Relaxed structures from a DFT study of the Mo-terminated A15 Mo3Al(001) / 8.2 Cl atoms per nm² / AlMo2-terminated A15 Mo3Al(001) junction

They can include metastable forms and reference structures, such as a clean host or a free molecule. Learned potentials proposed many of the starting structures, and made any amorphous part.

The stack (Al28Cl6Mo84), relaxed in r2SCAN under constraints:
118
Lattice="6.9949 0 0 -3.4975 10.4924 0 0 0 37" pbc="T T F"
Al 0 0 6.5
Mo 4.372 0.874 6.5
Mo -0.874 2.623 6.5
Al 3.497 3.497 6.5
Mo 0.874 4.372 6.5
Mo 2.623 6.121 6.5
Al 0 6.995 6.5
Mo -2.623 7.869 6.5
Mo -0.874 9.618 6.5
Mo 1.749 1.749 7.737
Mo -1.749 5.246 7.737
Mo 1.749 8.744 7.737
Al 3.497 0 8.973
Mo 6.121 0.874 8.973
Mo 4.372 2.623 8.973
Al 0 3.497 8.973
Mo 2.623 4.372 8.973
Mo 0.874 6.121 8.973
Al 3.497 6.995 8.973
Mo -0.874 7.869 8.973
Mo -2.623 9.618 8.973
Mo 1.745 1.75 10.175
Mo -1.748 5.246 10.178
Mo 1.753 8.742 10.171
Al -0.001 0.004 11.441
Mo 4.378 0.869 11.439
Mo 6.12 2.622 11.432
Al 3.49 3.493 11.421
Mo 0.875 4.372 11.443
Mo 2.618 6.123 11.439
Al 0.001 7.004 11.429
Mo -2.623 7.873 11.432
Mo -0.88 9.625 11.445
Mo 1.745 1.755 12.717
Mo 5.243 5.243 12.664
Mo 1.758 8.739 12.71
Al 3.504 0.004 13.901
Mo 6.095 0.864 13.925
Mo 4.353 2.667 13.864
Al -0.01 3.48 13.902
Mo 2.611 4.384 13.915
Mo 0.87 6.099 13.916
Al 3.499 7.004 13.89
Mo -0.842 7.834 13.903
Mo -2.595 9.631 13.905
Mo 5.233 5.247 15.127
Mo 1.804 8.712 15.133
Mo 1.676 1.765 15.178
Cl 5.68 0.368 16.29
Mo 6.007 2.761 16.339
Mo -2.553 7.71 16.339
Cl -2.104 10.048 16.261
Al 3.435 3.582 16.37
Mo 0.769 4.387 16.381
Mo 2.662 6.106 16.368
Al 0.009 6.955 16.381
Cl 3.122 1.484 17.342
Mo 5.204 5.258 17.65
Cl 0.5 8.972 17.726
Al 3.363 7.026 18.849
Al 0.002 3.551 18.865
Mo 2.628 4.449 18.95
Mo 4.462 2.754 19.004
Mo 0.765 6.125 18.974
Mo -1.14 7.775 19.041
Cl -1.951 10.229 19.281
Cl 5.495 0.446 19.357
Al 1.883 2.056 20.095
Mo 5.184 5.285 20.142
Mo 1.6 8.647 20.058
Mo 0.004 0.037 21.206
Mo -0.875 2.701 21.45
Mo 0.832 4.414 21.407
Mo 2.571 6.164 21.388
Al -0.076 7.022 21.423
Mo 4.275 7.877 21.413
Mo 4.286 0.944 21.462
Al 3.489 3.567 21.451
Mo -0.898 9.658 21.469
Mo 1.719 1.765 22.643
Mo 5.2 5.289 22.65
Mo 1.68 8.786 22.585
Mo 6.075 0.894 23.848
Al 3.456 0.038 23.911
Mo 4.335 2.666 23.884
Al -0.035 3.535 23.894
Mo 2.585 4.418 23.886
Mo 0.828 6.165 23.877
Al 3.442 7.038 23.881
Mo -0.922 7.912 23.881
Mo -2.681 9.658 23.854
Mo 1.694 1.783 25.084
Mo 5.201 5.291 25.094
Mo 1.709 8.788 25.077
Al 6.944 0.04 26.362
Mo 4.321 0.92 26.363
Mo 6.074 2.662 26.361
Al 3.449 3.535 26.364
Mo 0.835 4.412 26.365
Mo 2.578 6.16 26.367
Al -0.04 7.038 26.365
Mo 4.326 7.908 26.361
Mo -0.924 9.653 26.365
Mo 1.704 1.789 27.575
Mo 5.201 5.286 27.575
Mo 1.704 8.783 27.575
Al 3.452 0.04 28.812
Mo 6.076 0.914 28.812
Mo 4.327 2.663 28.812
Al -0.045 3.537 28.812
Mo 2.578 4.412 28.812
Mo 0.829 6.16 28.812
Al 3.452 7.035 28.812
Mo -0.919 7.909 28.812
Mo -2.668 9.658 28.812
Mo 1.704 1.789 30.049
Mo 5.201 5.286 30.049
Mo 1.704 8.783 30.049

The stack (Al28Cl6Mo84), relaxed in r2SCAN under constraints:
118
Lattice="6.9949 0 0 -3.4975 10.4924 0 0 0 37" pbc="T T F"
Al 0 0 6.5
Mo 4.372 0.874 6.5
Mo -0.874 2.623 6.5
Al 3.497 3.497 6.5
Mo 0.874 4.372 6.5
Mo 2.623 6.121 6.5
Al 0 6.995 6.5
Mo -2.623 7.869 6.5
Mo -0.874 9.618 6.5
Mo 1.749 1.749 7.737
Mo -1.749 5.246 7.737
Mo 1.749 8.744 7.737
Al 3.497 0 8.973
Mo 6.121 0.874 8.973
Mo 4.372 2.623 8.973
Al 0 3.497 8.973
Mo 2.623 4.372 8.973
Mo 0.874 6.121 8.973
Al 3.497 6.995 8.973
Mo -0.874 7.869 8.973
Mo -2.623 9.618 8.973
Mo 1.753 1.748 10.187
Mo -1.75 5.249 10.179
Mo 1.748 8.744 10.183
Al 0.004 -0.001 11.414
Mo 4.375 0.869 11.428
Mo 6.111 2.62 11.438
Al 3.49 3.489 11.427
Mo 0.879 4.372 11.441
Mo 2.622 6.121 11.444
Al 0.011 7.001 11.431
Mo -2.613 7.872 11.44
Mo -0.877 9.621 11.427
Mo 1.722 1.758 12.75
Mo -1.749 5.249 12.664
Mo 1.778 8.732 12.741
Al 3.498 -0.001 13.809
Mo 6.128 0.87 13.854
Mo 4.33 2.677 13.902
Al -0.039 3.52 13.88
Mo 2.618 4.388 13.927
Mo 0.887 6.117 13.932
Al 3.544 6.986 13.896
Mo -0.834 7.821 13.908
Mo -2.62 9.631 13.878
Mo 1.576 1.864 15.213
Mo -1.737 5.273 15.161
Mo 1.891 8.611 15.187
Cl 4.928 0.371 15.971
Cl -1.493 10.075 16.042
Mo 5.89 2.732 16.258
Mo 0.816 4.416 16.338
Mo -2.411 7.73 16.323
Al 3.405 3.495 16.438
Mo 2.664 6.077 16.357
Al 0.102 7.019 16.469
Cl 0.405 1.441 17.543
Mo -1.748 5.256 17.656
Cl 2.938 8.921 17.687
Mo 0.049 3.415 18.856
Mo 2.716 4.358 18.918
Cl 4.725 0.334 18.987
Mo 4.593 2.707 18.979
Mo 0.82 6.063 18.956
Al 3.472 6.945 18.959
Mo -0.958 7.715 19.016
Cl -1.592 10.118 19.159
Al 1.913 1.943 20.094
Mo 1.663 8.695 20.138
Mo -1.728 5.25 20.175
Mo 4.422 0.835 21.4
Mo 0.928 4.361 21.437
Mo 2.646 6.077 21.411
Al 0.026 6.967 21.437
Mo -0.817 2.612 21.462
Al 3.563 3.475 21.454
Mo 4.377 7.8 21.456
Mo -0.877 9.553 21.468
Al -3.472 10.457 21.458
Mo 1.761 8.709 22.611
Mo 1.766 1.715 22.653
Mo -1.708 5.207 22.671
Mo 6.135 0.822 23.905
Mo 4.397 2.585 23.904
Al 0.036 3.454 23.923
Mo 2.661 4.339 23.908
Mo 0.904 6.089 23.9
Al 3.52 6.963 23.906
Mo -0.84 7.832 23.921
Mo -2.602 9.576 23.907
Al 0.029 10.457 23.894
Mo 1.778 1.701 25.101
Mo -1.718 5.209 25.119
Mo 1.767 8.701 25.114
Mo 4.392 0.833 26.388
Mo -0.846 2.576 26.386
Al 3.524 3.451 26.391
Mo 0.907 4.329 26.389
Mo 2.653 6.077 26.392
Al 0.03 6.953 26.399
Mo -2.599 7.829 26.389
Mo -0.851 9.578 26.385
Al -3.476 10.449 26.393
Mo 1.773 1.708 27.601
Mo -1.724 5.205 27.601
Mo 1.773 8.703 27.601
Mo 6.145 0.834 28.838
Mo 4.396 2.582 28.838
Al 0.024 3.457 28.838
Mo 2.648 4.331 28.838
Mo 0.899 6.08 28.838
Al 3.522 6.954 28.838
Mo -0.85 7.828 28.838
Mo -2.599 9.577 28.838
Al 0.024 10.452 28.838
Mo 1.773 1.708 30.074
Mo -1.724 5.205 30.074
Mo 1.773 8.703 30.074

The stack (Al28Cl6Mo84), relaxed in r2SCAN under constraints:
118
Lattice="6.9949 0 0 -3.4975 10.4924 0 0 0 37" pbc="T T F"
Al 0 0 6.5
Mo 4.372 0.874 6.5
Mo -0.874 2.623 6.5
Al 3.497 3.497 6.5
Mo 0.874 4.372 6.5
Mo 2.623 6.121 6.5
Al 0 6.995 6.5
Mo -2.623 7.869 6.5
Mo -0.874 9.618 6.5
Mo 1.749 1.749 7.737
Mo -1.749 5.246 7.737
Mo 1.749 8.744 7.737
Al 3.497 0 8.973
Mo 6.121 0.874 8.973
Mo 4.372 2.623 8.973
Al 0 3.497 8.973
Mo 2.623 4.372 8.973
Mo 0.874 6.121 8.973
Al 3.497 6.995 8.973
Mo -0.874 7.869 8.973
Mo -2.623 9.618 8.973
Mo 1.747 1.747 10.182
Mo 5.242 5.243 10.178
Mo 1.747 8.741 10.18
Al 6.974 0.005 11.435
Mo 4.374 0.878 11.422
Mo 6.111 2.624 11.446
Al 3.489 3.491 11.436
Mo 2.621 6.117 11.426
Al 0.007 6.999 11.42
Mo -2.616 7.879 11.433
Mo -0.879 9.629 11.436
Mo 0.878 4.369 11.452
Mo 1.714 1.765 12.716
Mo -1.726 5.243 12.665
Mo 1.754 8.73 12.741
Al 3.505 0.037 13.811
Mo -2.64 9.598 13.849
Mo 4.345 2.649 13.919
Al -0.033 3.49 13.904
Mo 2.626 4.383 13.933
Mo 0.888 6.108 13.925
Al 3.526 6.952 13.856
Mo -0.857 7.794 13.88
Mo 6.089 0.828 13.965
Mo 1.709 1.903 15.171
Mo -1.725 5.239 15.161
Mo 1.951 8.666 15.167
Cl -1.26 10.125 15.881
Mo -2.436 7.786 16.212
Mo 5.977 2.712 16.336
Mo 0.85 4.434 16.349
Cl 5.308 0.254 16.372
Mo 2.711 6.116 16.353
Al 0.106 7.04 16.444
Al 3.484 3.512 16.468
Cl 0.813 1.583 17.554
Mo -1.73 5.311 17.677
Cl 3.83 9.077 18.142
Mo 0.146 3.519 18.877
Mo 2.709 4.472 18.926
Mo 0.823 6.213 18.946
Cl -0.341 10.119 18.895
Mo 4.65 2.881 19.049
Al 3.41 7 18.973
Mo -0.999 7.834 18.96
Cl 5.799 0.675 19.538
Al 2.062 2.096 20.15
Mo 1.515 8.865 20.101
Mo -1.739 5.379 20.185
Mo 0.931 4.539 21.435
Mo 2.639 6.293 21.427
Al -0.015 7.122 21.436
Mo -0.848 9.784 21.412
Al 0.101 0.127 21.546
Mo 4.407 1.116 21.547
Mo -0.821 2.86 21.545
Al 3.553 3.706 21.511
Mo -2.592 8.026 21.5
Mo 1.76 8.893 22.595
Mo 1.79 1.916 22.693
Mo -1.706 5.399 22.696
Al 3.514 0.137 23.923
Mo 6.142 1.02 23.937
Mo 4.394 2.777 23.949
Mo 2.659 4.536 23.942
Mo 0.905 6.287 23.91
Al 3.516 7.155 23.928
Mo -0.843 8.025 23.924
Al 0.041 3.657 23.96
Mo -2.597 9.764 23.951
Mo 1.781 1.902 25.134
Mo -1.715 5.412 25.145
Mo 1.772 8.902 25.125
Al 0.025 0.155 26.425
Mo 4.397 1.028 26.408
Mo -0.841 2.777 26.419
Al 3.529 3.652 26.424
Mo 0.911 4.528 26.418
Mo 2.656 6.277 26.416
Al 0.038 7.153 26.415
Mo -2.591 8.025 26.41
Mo -0.847 9.773 26.416
Mo 1.779 1.905 27.627
Mo -1.718 5.402 27.627
Mo 1.779 8.9 27.627
Al 3.528 0.156 28.864
Mo 6.151 1.03 28.864
Mo 4.402 2.779 28.864
Al 0.031 3.653 28.864
Mo 2.654 4.528 28.864
Mo 0.905 6.277 28.864
Al 3.528 7.151 28.864
Mo -0.844 8.025 28.864
Mo -2.592 9.774 28.864
Mo 1.779 1.905 30.1
Mo -1.718 5.402 30.1
Mo 1.779 8.9 30.1

The stack (Al28Cl6Mo84), relaxed in r2SCAN under constraints:
118
Lattice="6.9949 0 0 -3.4975 10.4924 0 0 0 37" pbc="T T F"
Al 0 0 6.5
Mo 4.372 0.874 6.5
Mo -0.874 2.623 6.5
Al 3.497 3.497 6.5
Mo 0.874 4.372 6.5
Mo 2.623 6.121 6.5
Al 0 6.995 6.5
Mo -2.623 7.869 6.5
Mo -0.874 9.618 6.5
Mo 1.749 1.749 7.737
Mo -1.749 5.246 7.737
Mo 1.749 8.744 7.737
Al 3.497 0 8.973
Mo 6.121 0.874 8.973
Mo 4.372 2.623 8.973
Al 0 3.497 8.973
Mo 2.623 4.372 8.973
Mo 0.874 6.121 8.973
Al 3.497 6.995 8.973
Mo -0.874 7.869 8.973
Mo -2.623 9.618 8.973
Mo 1.752 1.749 10.191
Mo -1.749 5.246 10.169
Mo 1.746 8.744 10.175
Al 0.009 0.008 11.415
Mo 4.372 0.871 11.43
Mo 6.106 2.622 11.446
Al 3.485 3.491 11.434
Mo 0.877 4.371 11.446
Mo 2.623 6.119 11.446
Al 0.008 6.996 11.434
Mo -2.612 7.87 11.435
Mo -0.876 9.621 11.425
Mo 5.238 5.247 12.667
Mo 1.786 8.739 12.709
Mo 1.72 1.761 12.77
Al 0 10.485 13.815
Mo 6.127 0.868 13.867
Mo 4.322 2.674 13.906
Al -0.045 3.526 13.887
Mo 2.607 4.377 13.947
Mo 0.887 6.12 13.944
Al 3.537 6.988 13.884
Mo -0.82 7.829 13.907
Mo -2.613 9.637 13.887
Mo -1.75 5.285 15.137
Mo 1.826 8.589 15.117
Mo 1.552 1.868 15.233
Cl 4.915 0.354 15.994
Cl -1.562 10.064 16.086
Mo 5.865 2.729 16.25
Mo -2.359 7.684 16.29
Mo 0.803 4.401 16.378
Mo 2.651 6.144 16.399
Al 3.395 3.528 16.454
Al 0.068 6.968 16.512
Cl 0.381 1.422 17.612
Cl 2.789 8.647 17.551
Al 5.244 5.18 17.695
Mo 0.028 3.421 18.911
Cl 4.829 0.272 19.049
Mo 4.535 2.678 19.023
Mo 2.679 4.298 19.007
Mo 0.765 5.978 19.021
Al 3.466 6.837 19.023
Mo -1.021 7.62 19.082
Cl -1.523 10.019 19.132
Mo 1.768 1.787 20.162
Mo 1.631 8.607 20.247
Mo 5.221 5.187 20.271
Mo 4.371 0.758 21.43
Mo 6.123 2.554 21.496
Al 3.49 3.396 21.483
Mo 0.853 4.302 21.481
Mo 2.572 6.026 21.461
Al -0.043 6.914 21.515
Mo 4.298 7.76 21.501
Mo -0.929 9.51 21.483
Al 3.464 10.399 21.475
Mo 1.716 1.666 22.639
Mo 5.219 5.147 22.729
Mo 1.702 8.657 22.677
Mo 6.088 0.778 23.942
Mo -2.658 9.536 23.948
Al -0.035 10.41 23.929
Mo 4.34 2.531 23.957
Al -0.021 3.4 23.96
Mo 2.6 4.279 23.958
Mo 0.846 6.036 23.964
Al 3.461 6.91 23.954
Mo -0.906 7.781 23.978
Mo 1.728 1.66 25.156
Mo 5.215 5.155 25.179
Mo 1.708 8.656 25.171
Mo 4.338 0.782 26.432
Mo 6.091 2.533 26.433
Al 3.465 3.403 26.447
Mo 0.844 4.281 26.437
Mo 2.593 6.03 26.44
Mo 4.337 7.782 26.438
Mo -0.906 9.532 26.433
Al 3.466 10.406 26.441
Al -0.03 6.906 26.453
Mo 1.716 1.66 27.652
Mo 5.214 5.157 27.652
Mo 1.716 8.655 27.652
Mo 6.088 0.785 28.888
Mo 4.339 2.534 28.888
Al -0.033 3.408 28.888
Mo 2.59 4.283 28.888
Mo 0.842 6.032 28.888
Al 3.465 6.906 28.888
Mo -0.907 7.78 28.888
Mo -2.656 9.529 28.888
Al -0.033 10.403 28.888
Mo 1.716 1.66 30.125
Mo 5.214 5.157 30.125
Mo 1.716 8.655 30.125

The stack (Al28Cl6Mo84), relaxed in r2SCAN under constraints:
118
Lattice="6.9949 0 0 -3.4975 10.4924 0 0 0 37" pbc="T T F"
Al 0 0 6.5
Mo 4.372 0.874 6.5
Mo -0.874 2.623 6.5
Al 3.497 3.497 6.5
Mo 0.874 4.372 6.5
Mo 2.623 6.121 6.5
Al 0 6.995 6.5
Mo -2.623 7.869 6.5
Mo -0.874 9.618 6.5
Mo 1.749 1.749 7.737
Mo -1.749 5.246 7.737
Mo 1.749 8.744 7.737
Al 3.497 0 8.973
Mo 6.121 0.874 8.973
Mo 4.372 2.623 8.973
Al 0 3.497 8.973
Mo 2.623 4.372 8.973
Mo 0.874 6.121 8.973
Al 3.497 6.995 8.973
Mo -0.874 7.869 8.973
Mo -2.623 9.618 8.973
Mo 1.743 1.743 10.16
Mo -1.742 5.254 10.179
Mo 1.749 8.744 10.184
Mo 4.368 0.871 11.44
Mo 6.12 2.61 11.437
Al 3.498 3.504 11.417
Mo 0.88 4.377 11.426
Mo -2.622 7.872 11.449
Mo -0.881 9.61 11.419
Mo 2.616 6.126 11.454
Al 0.004 7.004 11.452
Al 3.492 10.485 11.453
Mo 1.755 1.779 12.669
Mo -1.741 5.243 12.667
Mo 1.753 8.716 12.738
Al -0.053 10.441 13.822
Mo 6.094 0.922 13.882
Mo 4.37 2.693 13.863
Al 0.017 3.523 13.877
Mo 2.645 4.405 13.932
Mo 0.9 6.116 13.936
Al 3.55 6.984 13.926
Mo -2.601 9.611 13.904
Mo -0.874 7.849 13.964
Mo 1.844 1.919 15.045
Mo 5.244 5.198 15.155
Mo 1.766 8.556 15.166
Cl 4.405 0.266 15.955
Cl 0.356 0.42 16.033
Mo 6.013 2.672 16.286
Mo 0.822 4.305 16.411
Mo 2.661 6.053 16.375
Mo -2.44 7.685 16.399
Al 3.49 3.495 16.495
Al 0.069 6.879 16.452
Cl -1.131 9.381 17.574
Mo -1.74 5.239 17.691
Cl 2.723 8.847 17.752
Cl 0.643 0.953 18.84
Mo 0.042 3.39 18.893
Mo 4.679 2.673 19.014
Mo 2.766 4.352 18.968
Mo 0.822 6.004 19.007
Al 3.472 6.919 19.017
Cl 4.387 0.315 19.07
Mo -0.967 7.648 19.152
Al 2.036 1.979 20.189
Mo -1.682 5.177 20.248
Mo 1.614 8.679 20.223
Al -3.401 10.41 21.446
Mo 4.455 0.804 21.48
Al 3.61 3.46 21.54
Mo 0.976 4.276 21.491
Mo 2.689 6.042 21.464
Al 0.095 6.883 21.52
Mo -2.525 7.788 21.475
Mo -0.823 2.585 21.592
Mo -0.799 9.47 21.642
Mo 1.816 1.648 22.721
Mo -1.657 5.154 22.749
Mo 1.832 8.669 22.685
Mo 6.197 0.783 23.965
Mo 4.455 2.55 23.987
Al 0.106 3.416 24
Mo 2.719 4.303 23.983
Mo 0.967 6.054 23.976
Al 3.589 6.926 23.955
Mo -0.781 7.799 23.979
Mo -2.551 9.546 23.977
Al 0.098 10.426 23.99
Mo 1.832 1.657 25.178
Mo -1.662 5.168 25.192
Mo 1.829 8.657 25.183
Mo 4.455 0.787 26.466
Mo -0.788 2.533 26.461
Al 3.581 3.408 26.468
Mo 0.964 4.287 26.464
Mo 2.71 6.035 26.458
Al 0.087 6.911 26.469
Mo -2.542 7.783 26.461
Mo -0.795 9.533 26.459
Al -3.417 10.405 26.464
Mo 1.832 1.664 27.675
Mo -1.666 5.161 27.675
Mo 1.832 8.659 27.675
Mo 6.204 0.79 28.911
Mo 4.455 2.538 28.911
Al 0.083 3.413 28.911
Mo 2.706 4.287 28.911
Mo 0.957 6.036 28.911
Al 3.58 6.91 28.911
Mo -0.791 7.785 28.911
Mo -2.54 9.533 28.911
Al 0.083 10.408 28.911
Mo 1.832 1.664 30.148
Mo -1.666 5.161 30.148
Mo 1.832 8.659 30.148

The stack (Al28Cl6Mo84), relaxed in r2SCAN under constraints:
118
Lattice="6.9949 0 0 -3.4975 10.4924 0 0 0 37" pbc="T T F"
Al 0 0 6.5
Mo 4.372 0.874 6.5
Mo -0.874 2.623 6.5
Al 3.497 3.497 6.5
Mo 0.874 4.372 6.5
Mo 2.623 6.121 6.5
Al 0 6.995 6.5
Mo -2.623 7.869 6.5
Mo -0.874 9.618 6.5
Mo 1.749 1.749 7.737
Mo -1.749 5.246 7.737
Mo 1.749 8.744 7.737
Al 3.497 0 8.973
Mo 6.121 0.874 8.973
Mo 4.372 2.623 8.973
Al 0 3.497 8.973
Mo 2.623 4.372 8.973
Mo 0.874 6.121 8.973
Al 3.497 6.995 8.973
Mo -0.874 7.869 8.973
Mo -2.623 9.618 8.973
Mo 1.744 1.749 10.18
Mo -1.749 5.247 10.169
Mo 1.75 8.741 10.174
Al 0.003 0.001 11.404
Mo 4.364 0.867 11.443
Mo 6.111 2.63 11.407
Al 3.485 3.503 11.44
Mo 0.879 4.377 11.435
Mo 2.621 6.123 11.445
Mo -2.618 7.872 11.446
Al 0.001 7 11.455
Mo -0.873 9.621 11.451
Mo 1.769 1.743 12.735
Mo -1.745 5.239 12.663
Mo 1.754 8.723 12.727
Mo 6.051 0.941 13.75
Mo -2.611 9.559 13.816
Mo 4.377 2.653 13.865
Al -0.021 3.528 13.864
Mo 0.907 6.101 13.941
Al 3.515 6.955 13.904
Mo 2.616 4.351 13.968
Mo -0.864 7.847 13.95
Al -0.011 10.445 13.982
Mo 5.239 5.184 15.125
Mo 1.845 8.641 15.133
Mo 1.624 1.858 15.168
Cl 6.765 0.074 15.851
Mo -2.432 7.676 16.345
Cl 3.295 0.646 16.38
Mo 6.07 2.66 16.355
Mo 0.824 4.309 16.411
Mo 2.776 6.075 16.412
Al 0.061 6.876 16.402
Al 3.497 3.473 16.521
Al -1.722 5.242 17.734
Cl 1.041 8.853 17.989
Cl -2.272 9.462 17.97
Cl 6.368 1.328 18.415
Al 3.515 6.959 18.949
Mo 0.099 3.594 18.996
Mo 2.712 4.452 19.005
Mo 0.879 6.16 19.046
Mo -1.02 7.74 19.104
Mo 4.566 2.78 19.206
Cl 3.36 0.608 19.409
Mo 1.701 2.024 20.336
Mo -1.719 5.34 20.322
Mo 1.825 8.624 20.38
Al -0.009 0.115 21.455
Mo 0.871 4.522 21.534
Mo 2.611 6.243 21.493
Mo -2.624 7.988 21.468
Mo 4.403 1.032 21.64
Mo -0.866 2.767 21.636
Al 3.491 3.645 21.564
Al -0.02 7.118 21.552
Mo -0.89 9.731 21.584
Mo 1.719 1.892 22.767
Mo -1.739 5.368 22.79
Mo 1.749 8.882 22.765
Al 3.495 0.139 24.034
Mo 6.135 1.005 24.022
Mo 4.376 2.752 24.044
Mo 2.633 4.504 24.045
Mo 0.889 6.263 24.025
Al 3.507 7.133 23.987
Mo -0.868 8.007 24.013
Mo -2.624 9.758 23.999
Al 0.011 3.641 24.055
Mo 1.76 1.886 25.246
Mo -1.752 5.388 25.249
Mo 1.758 8.871 25.242
Al 0.004 0.136 26.514
Mo 4.375 1.007 26.515
Mo -0.869 2.759 26.519
Al 3.503 3.634 26.528
Mo 0.881 4.512 26.518
Mo 2.63 6.26 26.505
Al 0.003 7.134 26.516
Mo -2.623 8.006 26.503
Mo -0.875 9.755 26.506
Mo 1.753 1.886 27.728
Mo -1.745 5.384 27.728
Mo 1.753 8.881 27.728
Al 3.501 0.137 28.965
Mo 6.124 1.012 28.965
Mo 4.376 2.761 28.965
Al 0.004 3.635 28.965
Mo 2.627 4.509 28.965
Mo 0.878 6.258 28.965
Al 3.501 7.132 28.965
Mo -0.871 8.007 28.965
Mo -2.619 9.755 28.965
Mo 1.753 1.886 30.201
Mo -1.745 5.384 30.201
Mo 1.753 8.881 30.201

The stack (Al25Cl6Mo75), relaxed in r2SCAN under constraints:
106
Lattice="6.9949 0 0 -3.4975 10.4924 0 0 0 37" pbc="T T F"
Al 0 0 6.5
Mo 4.372 0.874 6.5
Mo -0.874 2.623 6.5
Al 3.497 3.497 6.5
Mo 0.874 4.372 6.5
Mo 2.623 6.121 6.5
Al 0 6.995 6.5
Mo -2.623 7.869 6.5
Mo -0.874 9.618 6.5
Mo 1.749 1.749 7.737
Mo -1.749 5.246 7.737
Mo 1.749 8.744 7.737
Al 3.497 0 8.973
Mo 6.121 0.874 8.973
Mo 4.372 2.623 8.973
Al 0 3.497 8.973
Mo 2.623 4.372 8.973
Mo 0.874 6.121 8.973
Al 3.497 6.995 8.973
Mo -0.874 7.869 8.973
Mo -2.623 9.618 8.973
Mo 1.744 1.75 10.193
Mo 5.24 5.245 10.22
Mo 1.75 8.742 10.188
Mo 6.112 2.618 11.415
Al 3.506 3.503 11.413
Mo 0.88 4.361 11.405
Mo 2.637 6.124 11.392
Al -0.012 6.983 11.415
Mo -2.615 7.888 11.435
Mo 4.353 0.868 11.458
Mo -0.875 9.636 11.481
Al 3.484 10.491 11.463
Mo 1.763 1.703 12.704
Mo 1.712 8.763 12.724
Mo 5.23 5.271 12.815
Mo 2.565 4.427 13.733
Mo 0.98 6.117 13.74
Mo 4.405 2.542 13.785
Mo -0.909 7.944 13.843
Al 0.032 3.422 13.852
Al 3.474 7.047 13.851
Mo 6.1 0.912 13.967
Mo -2.645 9.653 13.978
Al -0.031 10.463 14.084
Mo 1.885 1.814 15.23
Cl -0.961 5.788 15.157
Mo 1.804 8.844 15.169
Cl 3.543 3.581 15.849
Mo -0.004 0.546 16.647
Mo -1.643 9.591 16.603
Al 4.269 0.31 16.7
Cl 1.369 6.953 16.697
Cl 4.439 7.392 17.063
Cl 0.794 3.551 17.255
Mo 2.551 8.829 17.887
Mo 2.429 1.748 17.958
Cl 5.176 4.828 18.067
Mo 5.24 0.814 19.231
Al 0.812 7.003 19.224
Al -2.655 10.435 19.204
Al 4.263 3.253 19.327
Mo 3.398 6.035 19.349
Mo -1.746 7.961 19.34
Mo -0.057 9.612 19.253
Mo 0.006 2.446 19.372
Mo 1.784 4.403 19.414
Mo -0.835 5.26 20.384
Mo 2.564 8.699 20.434
Mo 2.55 1.652 20.489
Mo -0.022 0.814 21.739
Mo 5.233 2.576 21.726
Mo 3.481 4.318 21.749
Mo 1.711 6.092 21.745
Al 4.339 6.944 21.711
Mo -0.036 7.832 21.726
Mo -1.791 9.575 21.736
Al 0.85 10.447 21.718
Al 0.845 3.467 21.752
Mo 2.592 1.701 22.938
Mo -0.901 5.215 22.893
Mo 2.592 8.693 22.921
Mo 5.213 0.827 24.213
Mo -0.035 2.578 24.207
Al 4.346 3.456 24.217
Mo 1.716 4.333 24.211
Mo 3.468 6.079 24.207
Al 0.842 6.951 24.216
Mo -1.775 7.821 24.198
Mo -0.023 9.57 24.212
Al -2.654 10.444 24.222
Mo 2.595 1.703 25.421
Mo -0.903 5.201 25.421
Mo 2.595 8.698 25.421
Mo -0.029 0.829 26.657
Mo 5.218 2.578 26.657
Al 0.846 3.452 26.657
Mo 3.469 4.327 26.657
Mo 1.72 6.075 26.657
Al 4.343 6.95 26.657
Mo -0.029 7.824 26.657
Mo -1.777 9.573 26.657
Al 0.846 10.447 26.657
Mo 2.595 1.703 27.894
Mo -0.903 5.201 27.894
Mo 2.595 8.698 27.894
